Relaxed crystal structures

Ni2ZnSe (I4/mmm), relaxed in r2SCAN:
{"group": "I4/mmm", "cell": {"a": 3.905, "c": 6.709}, "sites": [["Ni", "4d", 0, 0.5, 0.25], ["Zn", "2a", 0, 0, 0], ["Se", "2b", 0, 0, 0.5]]}

Ni4As5Se3 (R3), relaxed in r2SCAN:
{"group": "R3", "cell": {"a": 8.207, "c": 10.12}, "sites": [["Ni", "3a", 0, 0, 0.003], ["Ni", "9b", 0.1629, 0.8293, 0.3327], ["As", "3a", 0, 0, 0.6184], ["As", "3a", 0, 0, 0.3777], ["As", "9b", 0.7512, 0.0025, 0.127], ["Se", "9b", 0.916, 0.3291, 0.2065]]}

Ni3CuAs2Se2 (P-3m1), relaxed in r2SCAN:
{"group": "P-3m1", "cell": {"a": 3.671, "c": 10.342}, "sites": [["Cu", "1a", 0, 0, 0], ["Se", "2d", "1/3", "2/3", 0.1428], ["Ni", "2c", 0, 0, 0.26], ["As", "2d", "2/3", "1/3", 0.381], ["Ni", "1b", 0, 0, 0.5]]}

Ni3AuAs2Se2 (P-3m1), relaxed in r2SCAN:
{"group": "P-3m1", "cell": {"a": 3.716, "c": 10.787}, "sites": [["Au", "1a", 0, 0, 0], ["Se", "2d", "1/3", "2/3", 0.165], ["Ni", "2c", 0, 0, 0.2716], ["As", "2d", "2/3", "1/3", 0.3868], ["Ni", "1b", 0, 0, 0.5]]}

Ni3AgAs2Se2 (P-3m1), no spin, relaxed in r2SCAN:
{"group": "P-3m1", "cell": {"a": 3.669, "c": 11.128}, "sites": [["Ag", "1a", 0, 0, 0], ["Se", "2d", "1/3", "2/3", 0.1711], ["Ni", "2c", 0, 0, 0.2767], ["As", "2d", "2/3", "1/3", 0.3891], ["Ni", "1b", 0, 0, 0.5]]}
